Relaxed point defects in TlGa3Mo3O11 (P63mc)

Each is one defect in a periodic cell, named by the atoms that it adds and removes. Nearby atoms may have rearranged, and its site needn't be the most stable one. Unless it was free, the lattice is the bulk crystal's, which may come from another functional.

One O vacancy (Ga18Mo18O65Tl6, charge +2), loosely relaxed in r2SCAN:
107
Lattice="8.5414 4.9314 0 0 9.8628 0 0 0 14.3571" pbc="T T T"
O 2.84 1.648 0.987
O 5.737 6.612 0.98
O 8.531 11.45 0.978
O 7.12 4.119 1.137
O 2.84 6.567 1.137
O 1.384 4.139 1.168
O 4.267 4.115 1.16
O 8.495 6.593 1.168
O 1.416 9.042 1.16
O 4.278 9.058 1.174
O 5.683 11.489 1.173
Ga 2.825 4.949 2.288
Ga 8.514 4.941 2.288
Ga 5.466 9.994 2.381
O 5.689 8.426 3.525
O 6.935 10.587 3.526
O 1.235 0.747 3.586
O 2.819 3.488 3.586
O 1.55 5.693 3.584
O 4.105 5.682 3.579
O 7.232 5.673 3.583
O 8.521 13.328 3.579
Ga 2.774 1.685 3.739
Tl 5.668 3.339 3.653
Ga 5.669 6.603 3.691
Tl 2.786 8.214 3.654
Tl 8.509 8.236 3.66
O 4.346 10.64 3.692
Ga 8.504 11.513 3.694
Ga 8.516 4.936 4.977
Ga 2.831 4.951 4.977
Ga 5.699 9.862 5.009
O 2.828 1.655 5.709
O 5.69 6.592 5.686
O 8.526 11.502 5.686
O 1.406 4.105 6.071
O 4.266 4.109 6.076
O 7.103 4.105 6.071
O 2.843 6.59 6.072
O 8.537 6.591 6.071
O 1.421 9.045 6.076
O 4.265 9.034 6.078
O 7.123 9.039 6.072
O 5.697 11.516 6.079
Mo 1.565 2.384 7.141
Mo 4.124 2.381 7.138
Mo 0.002 5.102 7.134
Mo 5.691 5.099 7.123
Mo 1.276 7.317 7.125
Mo 4.414 7.317 7.13
Mo 6.971 7.311 7.134
Mo 2.848 10.032 7.137
Mo 7.259 12.245 7.131
O 5.695 3.289 8.2
O 2.847 8.219 8.199
O 8.538 8.221 8.204
O 2.85 3.282 8.349
O 1.423 5.76 8.344
O 4.28 5.758 8.344
O 7.113 5.752 8.344
O 0.001 8.211 8.344
O 1.431 10.686 8.349
O 5.697 8.21 8.352
O 4.273 10.683 8.356
O 7.128 10.688 8.353
Ga 2.86 4.928 9.413
Ga 0.01 9.855 9.413
Ga 5.714 9.852 9.446
O 0.036 1.449 10.734
O 1.611 4.176 10.733
O 4.164 4.18 10.73
Tl 0.028 6.555 10.708
Tl 5.727 6.564 10.707
O 1.309 9.098 10.73
Tl 2.868 11.493 10.749
Ga 0.032 3.271 10.773
O 2.878 6.383 10.753
Ga 2.885 8.197 10.779
O 4.452 9.113 10.781
O 6.992 9.113 10.771
O 5.722 11.315 10.78
Ga 5.733 13.13 10.776
O 7.301 14.042 10.753
Ga 2.929 4.884 12.069
Ga 0.082 9.816 12.069
Ga 5.713 9.853 12.133
O 0.037 3.267 12.825
O 5.687 3.283 12.875
O 2.848 8.228 12.874
O 1.442 5.683 13.157
O 4.309 5.773 13.239
O 7.189 5.771 13.157
O 0.004 8.175 13.239
O 2.856 3.288 13.26
O 5.738 8.267 13.349
O 7.099 10.627 13.345
O 1.429 10.676 13.259
O 4.271 10.685 13.268
Mo 0.125 4.835 14.2
Mo 7.265 7.334 14.2
Mo 4.404 2.546 14.3
Mo 1.261 2.558 14.293
Mo 5.674 4.744 14.306
Mo 1.578 7.508 14.308
Mo 4.121 7.487 14.313
Mo 2.845 9.706 14.299
Mo 6.966 12.414 14.313

One O vacancy (Ga18Mo18O65Tl6, charge +1, atomic moments summing to 0.7 μB), loosely relaxed in r2SCAN:
107
Lattice="8.5414 4.9314 0 0 9.8628 0 0 0 14.3571" pbc="T T T"
O 2.843 1.646 1.004
O 5.722 6.602 0.984
O 8.533 11.469 0.986
O 1.392 4.131 1.171
O 4.266 4.119 1.16
O 7.112 4.112 1.154
O 2.842 6.578 1.154
O 8.507 6.592 1.171
O 1.413 9.04 1.159
O 4.273 9.05 1.173
O 5.688 11.499 1.173
Ga 2.836 4.944 2.271
Ga 8.525 4.934 2.27
Ga 5.551 9.945 2.328
O 5.704 8.41 3.531
O 6.957 10.581 3.531
O 1.255 0.736 3.578
Tl 5.679 3.319 3.626
O 2.838 3.476 3.579
O 1.567 5.681 3.581
O 4.118 5.673 3.574
O 7.253 5.665 3.581
Tl 2.812 8.214 3.624
Tl 8.528 8.226 3.628
O 4.382 10.621 3.645
O 8.534 13.321 3.574
Ga 2.806 1.667 3.702
Ga 5.686 6.587 3.667
Ga 8.526 11.507 3.667
Ga 2.846 4.94 4.964
Ga 8.533 4.928 4.963
Ga 5.7 9.859 4.98
O 2.841 1.648 5.695
O 5.695 6.584 5.679
O 8.534 11.501 5.679
O 0.002 1.651 6.065
O 1.417 4.104 6.064
O 4.273 4.106 6.071
O 2.849 6.582 6.067
O 1.427 9.04 6.07
O 4.269 9.033 6.067
O 7.125 9.036 6.063
O 5.699 11.511 6.068
O 7.112 13.966 6.066
Mo 1.57 2.381 7.128
Mo 0.005 5.098 7.124
Mo 5.697 5.097 7.12
Mo 1.281 7.312 7.12
Mo 4.418 7.313 7.123
Mo 6.976 7.31 7.125
Mo 2.852 10.029 7.129
Mo 4.128 12.241 7.13
Mo 7.264 12.243 7.122
O 0.001 3.287 8.185
O 2.85 8.217 8.186
O 5.698 13.149 8.187
O 2.852 3.28 8.344
O 1.426 5.753 8.338
O 4.282 5.754 8.341
O 7.119 5.752 8.338
O 0.005 8.21 8.34
O 5.701 8.211 8.344
O 1.433 10.684 8.344
O 4.277 10.681 8.346
O 7.128 10.684 8.344
Ga 2.856 4.928 9.426
Ga 0.008 9.857 9.426
Ga 5.709 9.854 9.444
O 0.016 1.461 10.748
O 1.591 4.188 10.748
Tl 0.018 6.567 10.742
Tl 5.713 6.566 10.744
Ga 0.015 3.28 10.825
O 4.139 4.192 10.751
O 2.859 6.395 10.751
Ga 2.865 8.21 10.823
O 1.287 9.113 10.75
O 4.435 9.122 10.771
O 6.979 9.121 10.773
O 5.706 11.325 10.771
Tl 2.853 11.502 10.765
Ga 5.711 13.141 10.822
O 7.28 14.052 10.751
Ga 2.878 4.917 12.108
Ga 0.028 9.843 12.108
Ga 5.693 9.865 12.138
O 0.015 3.28 12.852
O 2.85 8.225 12.873
O 5.69 13.146 12.874
O 1.44 5.734 13.21
O 7.143 5.75 13.21
O 4.292 5.772 13.242
O 8.537 13.123 13.242
O 2.851 3.288 13.257
O 5.72 8.262 13.321
O 7.095 10.644 13.318
O 1.425 10.682 13.256
O 4.263 10.689 13.269
Mo 1.271 2.554 14.31
Mo 4.405 2.556 14.306
Mo 0.041 4.783 14.263
Mo 5.69 4.76 14.297
Mo 7.269 7.436 14.263
Mo 1.57 7.486 14.297
Mo 4.121 7.486 14.31
Mo 2.836 9.702 14.305
Mo 6.967 12.414 14.31

One Ga vacancy (Ga17Mo18O66Tl6, charge -3), loosely relaxed in r2SCAN:
107
Lattice="8.5414 4.9314 0 0 9.8628 0 0 0 14.3571" pbc="T T T"
O 0.004 6.557 0.94
O 5.675 6.589 0.943
O 2.859 11.512 0.941
O 4.267 4.116 1.149
O 7.127 4.116 1.113
O 8.539 6.562 1.114
O 1.408 9.049 1.112
O 5.698 11.504 1.149
O 1.428 4.107 1.151
O 2.84 6.57 1.153
O 4.27 9.049 1.153
O 7.109 9.04 1.151
Ga 2.844 4.929 2.282
Ga 5.693 9.866 2.282
Ga 8.539 4.932 2.437
O 7.139 5.741 3.376
O 0.004 8.249 3.376
O 1.398 10.666 3.377
Ga 2.907 1.681 3.646
O 2.878 3.484 3.607
O 1.576 5.63 3.606
O 4.085 5.679 3.608
Ga 5.626 6.614 3.647
O 5.664 8.416 3.608
O 4.454 10.615 3.606
O 6.963 10.559 3.607
Ga 8.538 11.434 3.646
Tl 5.923 3.425 3.702
Tl 8.536 7.953 3.702
Tl 2.616 8.351 3.701
Ga 2.845 4.93 4.975
Ga 5.693 9.865 4.975
O 2.827 1.633 5.709
O 5.71 6.566 5.713
O 8.54 11.527 5.709
O 1.428 4.131 6.128
O 4.246 4.104 6.132
O 2.86 6.558 6.13
O 4.291 9.037 6.13
O 7.109 9.064 6.133
O 5.676 11.491 6.128
O 6.965 4.022 6.162
O 8.54 6.751 6.163
O 1.572 8.954 6.167
Mo 1.556 2.371 7.158
Mo 4.117 2.377 7.156
Mo 0 5.107 7.156
Mo 5.706 5.092 7.162
Mo 1.272 7.328 7.161
Mo 4.417 7.312 7.156
Mo 6.983 7.305 7.163
Mo 2.83 10.028 7.161
Mo 7.265 12.26 7.158
O 0 3.292 8.346
O 5.69 3.284 8.346
O 2.848 8.218 8.348
O 1.425 0.824 8.384
O 2.844 3.275 8.375
O 1.413 5.761 8.376
O 4.284 5.758 8.377
O 7.113 5.755 8.382
O 5.696 8.205 8.378
O 4.258 10.688 8.376
O 7.127 10.693 8.375
O 8.54 13.146 8.384
Ga 2.847 4.93 9.434
Ga 5.694 9.863 9.435
Ga 8.539 4.931 9.451
Ga 0.002 3.288 10.45
Ga 2.85 8.217 10.448
Ga 5.694 13.149 10.452
O 1.567 4.194 10.726
O 4.127 4.191 10.727
O 7.259 4.193 10.728
O 2.844 6.409 10.725
O 8.538 6.411 10.727
O 1.281 9.122 10.726
O 4.413 9.126 10.726
O 6.974 9.123 10.726
O 5.692 11.34 10.727
Tl 0.002 6.571 10.881
Tl 5.692 6.576 10.883
Tl 2.851 11.507 10.881
Ga 2.845 4.932 12.13
Ga 8.54 4.932 12.133
Ga 5.692 9.862 12.13
O 5.696 3.29 12.865
O 2.844 8.221 12.856
O 8.54 8.215 12.859
O 1.433 0.827 13.201
O 2.854 3.289 13.217
O 1.42 5.746 13.22
O 4.265 5.762 13.216
O 7.109 5.76 13.204
O 0.001 8.209 13.201
O 5.684 8.219 13.217
O 4.275 10.69 13.22
O 7.121 10.676 13.216
Mo 1.264 2.553 14.284
Mo 4.425 2.556 14.287
Mo 5.696 4.758 14.288
Mo 1.583 7.493 14.285
Mo 4.105 7.493 14.283
Mo 7.275 7.486 14.287
Mo 2.843 9.677 14.285
Mo 8.54 9.677 14.285
Mo 6.968 12.419 14.285

One Ga vacancy (Ga17Mo18O66Tl6, charge -2, atomic moments summing to 0.9 μB), loosely relaxed in r2SCAN:
107
Lattice="8.5414 4.9314 0 0 9.8628 0 0 0 14.3571" pbc="T T T"
O 0.004 6.557 0.962
O 5.677 6.588 0.966
O 2.858 11.511 0.962
O 7.127 4.122 1.122
O 8.533 6.56 1.126
O 1.416 9.042 1.137
O 1.423 4.1 1.163
O 4.273 4.111 1.16
O 2.843 6.569 1.164
O 4.272 9.048 1.164
O 7.115 9.041 1.162
O 5.701 11.514 1.16
Ga 2.843 4.913 2.265
Ga 5.703 9.881 2.266
Ga 0.007 9.858 2.378
O 1.344 0.846 3.395
O 7.12 5.734 3.387
O 8.462 13.196 3.393
O 2.863 3.466 3.604
O 1.578 5.613 3.601
O 4.099 5.636 3.604
Ga 0.015 6.499 3.634
Ga 5.589 6.639 3.631
O 5.699 8.431 3.602
O 4.467 10.631 3.6
O 6.959 10.596 3.605
Ga 2.908 11.526 3.63
Tl 2.639 8.342 3.719
Tl 6.026 3.494 3.763
Tl 8.532 7.849 3.754
Ga 2.84 4.916 4.982
Ga 5.7 9.879 4.981
O 0.002 6.598 5.702
O 5.705 6.569 5.702
O 2.825 11.492 5.702
O 6.942 4.013 6.123
O 1.419 4.126 6.109
O 4.251 4.099 6.11
O 2.862 6.557 6.113
O 8.536 6.769 6.128
O 1.576 8.951 6.146
O 4.292 9.036 6.112
O 7.114 9.065 6.112
O 5.677 11.502 6.108
Mo 4.115 2.377 7.148
Mo 4.413 7.315 7.143
Mo 8.54 10.039 7.147
Mo 1.555 2.368 7.153
Mo 5.706 5.092 7.156
Mo 1.276 7.332 7.154
Mo 6.984 7.307 7.155
Mo 2.828 10.023 7.154
Mo 7.267 12.26 7.154
O -0.001 3.292 8.333
O 5.69 3.285 8.334
O 2.85 8.217 8.335
O 1.419 0.821 8.369
O 2.842 3.278 8.361
O 1.415 5.76 8.362
O 4.282 5.757 8.363
O 7.118 5.752 8.363
O 5.696 8.207 8.363
O 4.26 10.687 8.361
O 7.124 10.694 8.362
O 8.539 13.153 8.367
Ga 2.846 4.933 9.438
Ga 5.692 9.862 9.438
Ga 8.538 4.932 9.456
Ga 0.001 3.289 10.454
Ga 2.85 8.217 10.454
Ga 5.694 13.149 10.456
O 1.566 4.194 10.726
O 4.125 4.191 10.726
O 7.258 4.193 10.729
O 2.843 6.409 10.727
O 8.538 6.411 10.728
O 1.281 9.122 10.727
O 4.412 9.126 10.727
O 6.974 9.124 10.726
O 5.691 11.34 10.727
Tl 0.002 6.571 10.884
Tl 5.692 6.577 10.884
Tl 2.851 11.507 10.884
Ga 2.844 4.931 12.13
Ga 8.539 4.932 12.134
Ga 5.693 9.864 12.13
O 5.697 3.291 12.875
O 2.845 8.22 12.871
O 8.54 8.215 12.868
O 2.852 3.289 13.229
O 1.423 5.745 13.233
O 4.264 5.76 13.228
O 7.109 5.76 13.215
O 0.003 8.212 13.216
O 5.686 8.221 13.229
O 1.43 10.686 13.217
O 4.277 10.688 13.233
O 7.12 10.678 13.228
Mo 1.266 2.55 14.292
Mo 4.423 2.555 14.295
Mo -0.001 4.746 14.294
Mo 5.694 4.762 14.294
Mo 1.58 7.487 14.296
Mo 4.111 7.489 14.295
Mo 7.27 7.487 14.294
Mo 2.845 9.682 14.296
Mo 6.972 12.418 14.292

One Tl vacancy (Ga18Mo18O66Tl5, charge -1), loosely relaxed in r2SCAN:
107
Lattice="8.5414 4.9314 0 0 9.8628 0 0 0 14.3571" pbc="T T T"
O 2.849 1.644 0.991
O 0.001 6.577 0.994
O 5.695 6.576 0.992
O -0.001 1.632 1.143
O 1.436 4.118 1.144
O 7.105 9.051 1.144
O 4.273 4.113 1.153
O 7.118 4.109 1.151
O 2.85 6.579 1.152
O 1.424 9.042 1.153
O 4.269 9.042 1.153
O 5.694 11.511 1.153
Ga 0.001 0.01 2.275
Ga 2.84 4.929 2.275
Ga 5.7 9.862 2.276
Tl 5.699 3.299 3.591
O 2.873 3.475 3.577
O 7.261 5.632 3.576
O 1.598 5.686 3.577
O 4.15 5.684 3.573
Tl 2.842 8.212 3.589
O 0.01 8.36 3.572
O 5.675 8.409 3.578
O 1.27 10.58 3.577
O 4.391 10.614 3.572
O 6.943 10.613 3.578
Ga 2.8 1.672 3.655
Ga 5.74 6.606 3.66
Ga 8.539 11.454 3.659
Ga 0.002 0.016 4.937
Ga 2.835 4.924 4.938
Ga 5.707 9.857 4.938
O 2.843 1.647 5.683
O 5.697 6.579 5.688
O 8.54 11.504 5.689
O 0 1.637 6.088
O 1.43 4.113 6.086
O 4.27 4.111 6.076
O 7.118 4.112 6.069
O 2.846 6.576 6.07
O 1.422 9.042 6.075
O 4.268 9.042 6.069
O 7.11 9.047 6.093
O 5.691 11.509 6.071
Mo 1.565 2.386 7.108
Mo 4.121 2.381 7.118
Mo 0.002 5.092 7.11
Mo 5.699 5.097 7.121
Mo 1.28 7.312 7.122
Mo 4.413 7.318 7.117
Mo 6.981 7.318 7.113
Mo 2.848 10.034 7.117
Mo 7.258 12.249 7.116
O 0.003 3.288 8.18
O 5.69 3.287 8.185
O 2.847 8.223 8.184
O 1.432 0.827 8.344
O 2.848 3.281 8.345
O 1.418 5.757 8.344
O 4.277 5.757 8.34
O 7.113 5.759 8.344
O 0 8.215 8.34
O 5.696 8.211 8.344
O 4.269 10.686 8.341
O 7.128 10.691 8.343
Ga 0.002 0.003 9.427
Ga 2.847 4.932 9.427
Ga 5.699 9.862 9.427
O -0.001 1.472 10.753
Ga 0.003 3.288 10.84
O 1.574 4.199 10.753
O 4.121 4.196 10.751
O 7.269 4.2 10.751
O 2.846 6.402 10.751
Tl 0.003 6.578 10.771
Tl 5.698 6.575 10.771
Ga 2.851 8.219 10.834
O 1.275 9.129 10.75
O 4.423 9.131 10.751
O 6.971 9.127 10.753
O 5.694 11.333 10.751
Tl 2.849 11.506 10.772
Ga 5.698 13.151 10.833
Ga 0.001 0.005 12.134
Ga 2.845 4.932 12.134
Ga 5.698 9.863 12.134
O 0.002 3.29 12.868
O 5.696 3.288 12.857
O 2.849 8.22 12.857
O 1.433 0.827 13.236
O 2.849 3.281 13.236
O 1.418 5.76 13.239
O 4.275 5.756 13.236
O 7.112 5.759 13.239
O 0.003 8.219 13.236
O 5.696 8.211 13.235
O 4.272 10.687 13.241
O 7.128 10.691 13.235
Mo 1.276 2.553 14.308
Mo 4.418 2.555 14.298
Mo 0.001 4.761 14.312
Mo 5.695 4.763 14.295
Mo 1.572 7.483 14.298
Mo 4.127 7.484 14.293
Mo 7.269 7.487 14.311
Mo 2.847 9.694 14.296
Mo 6.974 12.413 14.293

One Mo vacancy (Ga18Mo17O66Tl6, charge -2), loosely relaxed in r2SCAN:
107
Lattice="8.5414 4.9314 0 0 9.8628 0 0 0 14.3571" pbc="T T T"
Mo 0.093 4.737 0.038
Mo 7.333 7.414 0.038
O 5.697 6.6 1.017
O 8.521 11.493 1.017
O 1.367 4.256 1.125
O 8.388 6.551 1.124
O 7.099 9.052 1.136
O 2.93 11.459 1.123
O 4.271 4.133 1.184
O 7.097 4.098 1.172
O 2.848 6.6 1.172
O 1.405 9.03 1.184
O 4.247 9.047 1.168
O 5.678 11.525 1.167
Ga 2.866 4.96 2.243
Ga 5.664 9.881 2.217
Ga 8.527 14.765 2.243
Ga 2.845 1.645 3.033
O 1.28 0.76 3.497
O 2.831 3.444 3.497
O 4.395 10.615 3.54
Tl 0.036 3.268 3.63
O 1.574 5.666 3.575
O 4.126 5.661 3.587
O 7.27 5.67 3.575
Ga 5.695 6.584 3.636
Tl 2.852 8.266 3.606
O 0.008 8.391 3.587
O 5.689 8.4 3.567
O 6.959 10.6 3.567
Ga 8.535 11.503 3.636
Tl 5.656 13.124 3.606
Ga 2.851 4.903 4.936
Ga 0.027 9.875 4.936
Ga 5.668 9.879 4.927
O 5.694 6.578 5.673
O 2.851 11.505 5.728
O 8.54 11.506 5.674
O 0.003 1.648 6.047
O 1.422 4.107 6.046
O 4.272 4.105 6.065
O 7.122 4.112 6.059
O 2.848 6.571 6.06
O 1.428 9.043 6.065
O 4.27 9.042 6.063
O 7.113 9.045 6.052
O 5.693 11.508 6.064
Mo 1.581 2.376 7.123
Mo 5.7 5.103 7.113
Mo 1.278 7.309 7.114
Mo 4.418 7.312 7.112
Mo 6.971 7.315 7.11
Mo 2.854 10.045 7.135
Mo 8.54 10.032 7.109
Mo 4.117 12.233 7.136
Mo 7.266 12.245 7.111
O 8.531 8.227 8.123
O 2.85 8.204 8.16
O 5.709 13.157 8.16
O 1.412 0.823 8.338
O 2.842 3.3 8.338
O 1.422 5.747 8.334
O 4.275 5.755 8.331
O 7.124 5.76 8.334
O 0.002 8.216 8.331
O 5.703 8.217 8.339
O 7.126 10.681 8.339
O 4.286 10.677 8.352
Ga 0.003 0.009 9.451
Ga 2.843 4.927 9.451
Ga 5.712 9.854 9.474
O 4.147 4.208 10.721
O 1.278 9.101 10.721
O 0.007 1.477 10.798
O 1.573 4.189 10.798
O 7.274 4.204 10.757
O 2.844 6.395 10.757
Tl 0.016 6.57 10.811
Tl 5.709 6.568 10.811
O 4.444 9.113 10.78
O 6.989 9.116 10.811
O 5.72 11.323 10.78
Ga 2.861 8.217 10.871
Ga 5.705 13.143 10.871
Tl 2.832 1.654 10.977
Ga 0.017 3.28 11.064
Ga 2.872 4.912 12.164
Ga 0.03 9.853 12.164
Ga 5.717 9.851 12.204
O 5.686 3.295 12.853
O 2.838 8.223 12.853
O 8.482 8.254 13.024
O 2.985 3.309 13.203
O 1.421 5.763 13.239
O 4.282 5.779 13.245
O 7.109 5.751 13.238
O 1.476 10.556 13.202
O 8.526 13.13 13.244
O 5.717 8.184 13.292
O 4.289 10.675 13.269
O 7.161 10.684 13.292
Mo 4.316 2.598 14.272
Mo 5.682 4.757 14.291
Mo 1.569 7.496 14.291
Mo 4.116 7.509 14.314
Mo 2.756 9.759 14.271
Mo 6.945 12.408 14.313

One Mo vacancy (Ga18Mo17O66Tl6, charge -1, atomic moments summing to 0.9 μB), loosely relaxed in r2SCAN:
107
Lattice="8.5414 4.9314 0 0 9.8628 0 0 0 14.3571" pbc="T T T"
Mo 0.1 4.72 0.032
Mo 7.335 7.405 0.038
O 5.699 6.576 0.995
O 8.527 11.498 0.991
O 1.373 4.259 1.125
O 8.392 6.542 1.116
O 7.107 9.043 1.128
O 2.956 11.478 1.127
O 5.712 11.531 1.097
O 4.249 4.137 1.178
O 2.862 6.598 1.172
O 1.407 9.02 1.18
O 4.256 9.049 1.155
O 7.106 13.963 1.161
Ga 5.672 9.884 2.205
Ga 2.861 4.974 2.266
Ga 8.532 14.763 2.253
Ga 2.849 1.653 3.078
O 1.284 0.761 3.491
O 2.832 3.452 3.501
O 4.41 10.625 3.519
Tl 0.031 3.273 3.628
Tl 5.664 3.271 3.632
O 1.575 5.676 3.585
O 4.129 5.665 3.596
O 7.272 5.671 3.576
Tl 2.856 8.265 3.617
O 0.008 8.394 3.591
O 5.694 8.403 3.561
O 6.961 10.606 3.551
Ga 5.698 6.587 3.667
Ga 8.536 11.507 3.671
Ga 0.024 0.014 4.944
Ga 5.672 9.879 4.923
Ga 2.851 4.91 4.952
O 5.695 6.58 5.678
O 2.853 11.504 5.73
O 8.539 11.508 5.677
O 0.002 1.647 6.052
O 1.423 4.109 6.053
O 4.273 4.107 6.071
O 7.119 4.111 6.067
O 2.848 6.577 6.07
O 1.426 9.044 6.069
O 4.271 9.043 6.065
O 7.114 9.046 6.055
O 5.695 11.508 6.063
Mo 1.576 2.378 7.126
Mo 5.698 5.104 7.12
Mo 1.277 7.312 7.121
Mo 4.419 7.315 7.119
Mo 6.971 7.319 7.114
Mo 2.852 10.037 7.139
Mo 8.538 10.032 7.113
Mo 4.124 12.237 7.139
Mo 7.265 12.245 7.118
O 8.53 8.228 8.133
O 2.849 8.203 8.176
O 5.711 13.159 8.175
O 1.415 0.826 8.345
O 2.843 3.292 8.345
O 1.419 5.747 8.341
O 4.278 5.755 8.341
O 7.122 5.764 8.342
O 5.703 8.217 8.347
O 7.125 10.681 8.346
O 8.54 13.148 8.341
O 4.281 10.68 8.354
Ga 2.844 4.921 9.44
Ga 8.536 4.942 9.449
Ga 5.711 9.853 9.47
O 4.137 4.201 10.744
O 2.847 6.402 10.742
O 1.272 9.111 10.727
O 0.002 1.48 10.805
O 1.576 4.192 10.805
O 7.269 4.203 10.772
Tl 0.005 6.571 10.779
Tl 5.713 6.577 10.791
Ga 2.855 8.222 10.844
O 4.437 9.122 10.782
O 6.986 9.118 10.816
O 5.713 11.321 10.779
Ga 5.701 13.14 10.849
Tl 2.829 1.636 10.871
Ga 0.016 3.285 11.051
Ga 2.861 4.97 12.132
Ga 0.03 9.863 12.159
Ga 5.712 9.853 12.198
O 2.841 8.218 12.85
O 5.68 13.082 12.876
O 8.492 8.24 13.024
O 2.972 3.337 13.209
O 1.43 5.76 13.239
O 1.468 10.556 13.212
O 7.092 5.722 13.254
O 4.285 5.755 13.252
O 5.717 8.183 13.286
O 4.272 10.69 13.275
O 7.172 10.678 13.288
O 8.524 13.126 13.251
Mo 4.206 2.601 14.252
Mo 5.672 4.736 14.3
Mo 1.59 7.486 14.293
Mo 4.127 7.512 14.311
Mo 2.75 9.744 14.261
Mo 6.996 12.394 14.302

One interstitial O atom (Ga18Mo18O67Tl6, charge -2), loosely relaxed in r2SCAN:
109
Lattice="8.5414 4.9314 0 0 9.8628 0 0 0 14.3571" pbc="T T T"
O 0.003 6.572 0.953
O 5.694 6.575 0.951
O 2.847 11.502 0.951
O 1.423 4.106 1.14
O 4.269 4.108 1.137
O 2.848 6.574 1.141
O 8.54 6.574 1.14
O 1.423 9.039 1.141
O 4.269 9.039 1.141
O 7.118 9.04 1.14
O 5.694 11.505 1.136
O 7.117 13.97 1.136
Ga 2.842 4.932 2.255
Ga 0.004 9.863 2.254
Ga 5.694 9.856 2.254
Tl 5.695 3.287 3.41
O 2.854 3.47 3.588
O 1.561 5.674 3.57
O 4.114 5.655 3.588
O 7.273 5.657 3.588
Tl 2.845 8.219 3.621
Tl 8.54 8.218 3.622
O 5.696 8.378 3.57
O 1.285 10.603 3.569
O 4.431 10.597 3.587
O 6.957 10.593 3.587
O 8.539 13.334 3.588
Ga 2.859 1.651 3.712
Ga 5.692 6.56 3.712
Ga 8.526 11.514 3.712
Ga 0.052 0.03 4.992
Ga 2.798 4.959 4.99
Ga 5.694 9.802 4.991
O 2.88 1.665 5.673
O 5.691 6.535 5.671
O 8.505 11.527 5.673
O 5.691 3.292 5.931
O 0.029 1.715 6.046
O 1.345 4.099 6.047
O 2.816 6.648 6.047
O 1.502 9.032 6.048
O 4.224 8.979 6.047
O 7.163 8.976 6.049
O 3.861 4.346 6.44
O 7.526 4.345 6.433
O 5.695 11.036 6.431
Mo 1.592 2.393 7.133
Mo 5.696 5.031 7.101
Mo 1.254 7.322 7.134
Mo 4.418 7.285 7.133
Mo 6.967 7.285 7.133
Mo 2.868 10.046 7.133
Mo 8.521 10.046 7.134
Mo 4.185 12.277 7.101
Mo 7.194 12.284 7.097
O 2.846 8.217 8.247
O 8.541 8.22 8.247
O 1.39 0.804 8.297
O 1.455 5.734 8.299
O 5.692 8.256 8.298
O 2.832 3.195 8.423
O 5.692 3.289 8.386
O 4.343 5.811 8.424
O 7.049 5.812 8.421
O 0.015 8.128 8.419
O 4.185 10.715 8.419
O 7.202 10.717 8.418
Ga 2.87 4.917 9.388
Ga 5.694 9.889 9.388
Ga 8.519 14.779 9.387
Ga 5.696 13.148 10.424
Ga 0.002 3.286 10.637
Ga 2.85 8.217 10.638
O 0.004 1.467 10.72
O 1.571 4.202 10.721
O 4.128 4.189 10.72
O 7.26 4.192 10.719
O 2.839 6.398 10.721
O 1.276 9.131 10.72
O 4.425 9.124 10.72
O 6.964 9.121 10.72
O 5.692 11.34 10.72
Tl 5.697 6.567 10.785
Tl 2.852 11.506 10.785
Tl 8.539 11.509 10.782
Ga 2.85 4.927 12.089
Ga 5.694 9.865 12.089
Ga 8.538 14.79 12.089
O 0.002 3.286 12.835
O 2.849 8.216 12.833
O 5.696 13.147 12.846
O 2.845 3.288 13.215
O 1.429 5.749 13.226
O 4.267 5.753 13.214
O 7.125 5.752 13.22
O 0.007 8.22 13.215
O 5.695 8.221 13.221
O 1.421 10.679 13.221
O 4.273 10.677 13.22
O 7.119 10.677 13.214
Mo 1.278 2.548 14.267
Mo 4.422 2.552 14.265
Mo -0.001 4.758 14.271
Mo 5.693 4.754 14.265
Mo 1.574 7.483 14.271
Mo 4.123 7.48 14.267
Mo 7.267 7.482 14.271
Mo 2.847 9.688 14.27
Mo 6.97 12.412 14.261
